Relaxed crystal structures

Pd5Ge3 (C2/c), relaxed in r2SCAN:
{"group": "C2/c", "cell": {"a": 12.09, "b": 7.346, "c": 6.883, "beta": 125.84}, "sites": [["Ge", "4e", 0, 0.1623, 0.25], ["Ge", "8f", 0.3198, 0.0889, 0.2064], ["Pd", "4d", 0.25, 0.25, 0.5], ["Pd", "8f", 0.0738, 0.3236, 0.0071], ["Pd", "8f", 0.3571, 0.431, 0.2731]]}

Pd5Sb3 (C2/c), relaxed in r2SCAN:
{"group": "C2/c", "cell": {"a": 13.333, "b": 7.52, "c": 7.373, "beta": 127.61}, "sites": [["Sb", "4e", 0, 0.0958, 0.25], ["Sb", "8f", 0.3505, 0.0609, 0.2397], ["Pd", "4d", 0.25, 0.25, 0.5], ["Pd", "8f", 0.0699, 0.2481, -0.0013], ["Pd", "8f", 0.3199, 0.4095, 0.2316]]}

Pd5Pb3 (C2/c), relaxed in r2SCAN:
{"group": "C2/c", "cell": {"a": 13.516, "b": 7.746, "c": 7.385, "beta": 128.31}, "sites": [["Pb", "4e", 0, 0.1103, 0.25], ["Pb", "8f", 0.3518, 0.064, 0.2416], ["Pd", "4d", 0.25, 0.25, 0.5], ["Pd", "8f", 0.0792, 0.2465, 0.0004], ["Pd", "8f", 0.3286, 0.4145, 0.2486]]}

Pd5Pb3 (C2/c), relaxed in revTPSS:
{"group": "C2/c", "cell": {"a": 13.397, "b": 7.711, "c": 7.283, "beta": 128.48}, "sites": [["Pb", "4e", 0, 0.1141, 0.25], ["Pb", "8f", 0.3561, 0.0622, 0.2506], ["Pd", "4d", 0.25, 0.25, 0.5], ["Pd", "8f", 0.0834, 0.2369, 0.0001], ["Pd", "8f", 0.3279, 0.4132, 0.2457]]}

Pd5Pb3 (Cmcm), relaxed in r2SCAN:
{"group": "Cmcm", "cell": {"a": 4.407, "b": 24.359, "c": 5.703}, "sites": [["Pb", "4c", 0, 0.1023, 0.25], ["Pb", "4c", 0, 0.4567, 0.25], ["Pb", "4c", 0, 0.7787, 0.25], ["Pd", "4a", 0, 0, 0], ["Pd", "8f", 0, 0.3376, 0.0017], ["Pd", "4c", 0, 0.2138, 0.25], ["Pd", "4c", 0, 0.8915, 0.25]]}

Pd5Pb3 (Pmma), relaxed in r2SCAN:
{"group": "Pmma", "cell": {"a": 5.757, "b": 13.479, "c": 7.835}, "sites": [["Pb", "2e", 0.25, 0, 0.3206], ["Pb", "2f", 0.25, 0.5, 0.8261], ["Pb", "4k", 0.25, 0.3111, 0.3158], ["Pb", "4k", 0.25, 0.166, 0.8778], ["Pd", "2a", 0, 0, 0], ["Pd", "2d", 0, 0.5, 0.5], ["Pd", "4g", 0, 0.3347, 0], ["Pd", "4h", 0, 0.1583, 0.5], ["Pd", "2e", 0.25, 0, 0.6755], ["Pd", "2f", 0.25, 0.5, 0.1793], ["Pd", "4k", 0.25, 0.3229, 0.6615]]}

Pd5Pb3 (P2/c), relaxed in r2SCAN:
{"group": "P2/c", "cell": {"a": 13.548, "b": 7.795, "c": 7.33, "beta": 128.31}, "sites": [["Pb", "2e", 0, 0.0645, 0.25], ["Pb", "2f", 0.5, 0.5914, 0.25], ["Pb", "4g", 0.3088, 0.0528, 0.2571], ["Pb", "4g", 0.1669, 0.6184, 0.2518], ["Pd", "4g", 0.0788, 0.2422, 0.0013], ["Pd", "4g", 0.4201, 0.2636, -0.0004], ["Pd", "4g", 0.2449, 0.7501, -0.0043], ["Pd", "2e", 0, 0.416, 0.25], ["Pd", "2f", 0.5, 0.9454, 0.25], ["Pd", "4g", 0.3267, 0.4025, 0.2429]]}

Pd5Tl3 (Pmma), relaxed in r2SCAN:
{"group": "Pmma", "cell": {"a": 5.659, "b": 13.343, "c": 7.832}, "sites": [["Tl", "2e", 0.25, 0, 0.3102], ["Tl", "2f", 0.25, 0.5, 0.8331], ["Tl", "4k", 0.25, 0.3069, 0.3094], ["Tl", "4k", 0.25, 0.1672, 0.8662], ["Pd", "2a", 0, 0, 0], ["Pd", "2d", 0, 0.5, 0.5], ["Pd", "4g", 0, 0.3342, 0], ["Pd", "4h", 0, 0.1593, 0.5], ["Pd", "2e", 0.25, 0, 0.6657], ["Pd", "2f", 0.25, 0.5, 0.1857], ["Pd", "4k", 0.25, 0.3285, 0.6522]]}

Pd5Tl3 (Pbcm), relaxed in r2SCAN:
{"group": "Pbcm", "cell": {"a": 13.582, "b": 7.739, "c": 5.662}, "sites": [["Tl", "4d", 0.0743, 0.5977, 0.25], ["Tl", "4d", 0.2205, 0.0593, 0.25], ["Tl", "4d", 0.417, 0.5806, 0.25], ["Pd", "4c", 0.0778, 0.25, 0], ["Pd", "4c", 0.7542, 0.25, 0], ["Pd", "4c", 0.4167, 0.25, 0], ["Pd", "4d", 0.2458, 0.4087, 0.25], ["Pd", "4d", 0.4064, 0.9265, 0.25]]}

Pd5Pb3 (Pmmn), relaxed in r2SCAN:
{"group": "Pmmn", "origin": 2, "cell": {"a": 5.74, "b": 13.489, "c": 7.842}, "sites": [["Pb", "2a", 0.25, 0.25, 0.058], ["Pb", "2b", 0.25, 0.75, 0.5829], ["Pb", "4e", 0.25, 0.5595, 0.0608], ["Pb", "4e", 0.25, 0.4158, 0.6257], ["Pd", "4f", -0.0051, 0.25, 0.7449], ["Pd", "8g", -0.0005, 0.5888, 0.7529], ["Pd", "2a", 0.25, 0.25, 0.4161], ["Pd", "2b", 0.25, 0.75, 0.9384], ["Pd", "4e", 0.25, 0.5737, 0.4063]]}

Pd5Tl3 (C2/c), relaxed in r2SCAN:
{"group": "C2/c", "cell": {"a": 13.406, "b": 7.709, "c": 7.24, "beta": 128.05}, "sites": [["Tl", "4e", 0, 0.1187, 0.25], ["Tl", "8f", 0.3536, 0.0641, 0.2499], ["Pd", "4d", 0.25, 0.25, 0.5], ["Pd", "8f", 0.0835, 0.2462, 0.0002], ["Pd", "8f", 0.3321, 0.4162, 0.2517]]}

Pd5Tl3 (P-3m1), relaxed in r2SCAN:
{"group": "P-3m1", "cell": {"a": 9.287, "c": 5.707}, "sites": [["Tl", "1a", 0, 0, 0], ["Tl", "2d", "1/3", "2/3", 0.7111], ["Tl", "6i", 0.1722, 0.8278, 0.2993], ["Pd", "1b", 0, 0, 0.5], ["Pd", "3e", 0.5, 0, 0], ["Pd", "3f", 0.5, 0, 0.5], ["Pd", "2d", "1/3", "2/3", 0.193], ["Pd", "6i", 0.8349, 0.1651, 0.2026]]}

Pd5Tl3 (Cmcm), relaxed in r2SCAN:
{"group": "Cmcm", "cell": {"a": 13.345, "b": 7.759, "c": 5.688}, "sites": [["Tl", "4c", 0, 0.3799, 0.25], ["Tl", "8g", 0.3515, 0.3141, 0.25], ["Pd", "4a", 0, 0, 0], ["Pd", "8e", 0.3285, 0, 0], ["Pd", "8g", 0.3371, 0.669, 0.25]]}

Pd5Tl3 (Pmma), relaxed in revTPSS:
{"group": "Pmma", "cell": {"a": 5.601, "b": 13.205, "c": 7.767}, "sites": [["Tl", "2e", 0.25, 0, 0.3083], ["Tl", "2f", 0.25, 0.5, 0.833], ["Tl", "4k", 0.25, 0.3038, 0.3051], ["Tl", "4k", 0.25, 0.1683, 0.8664], ["Pd", "2a", 0, 0, 0], ["Pd", "2d", 0, 0.5, 0.5], ["Pd", "4g", 0, 0.3371, 0], ["Pd", "4h", 0, 0.1584, 0.5], ["Pd", "2e", 0.25, 0, 0.6648], ["Pd", "2f", 0.25, 0.5, 0.1879], ["Pd", "4k", 0.25, 0.3291, 0.648]]}
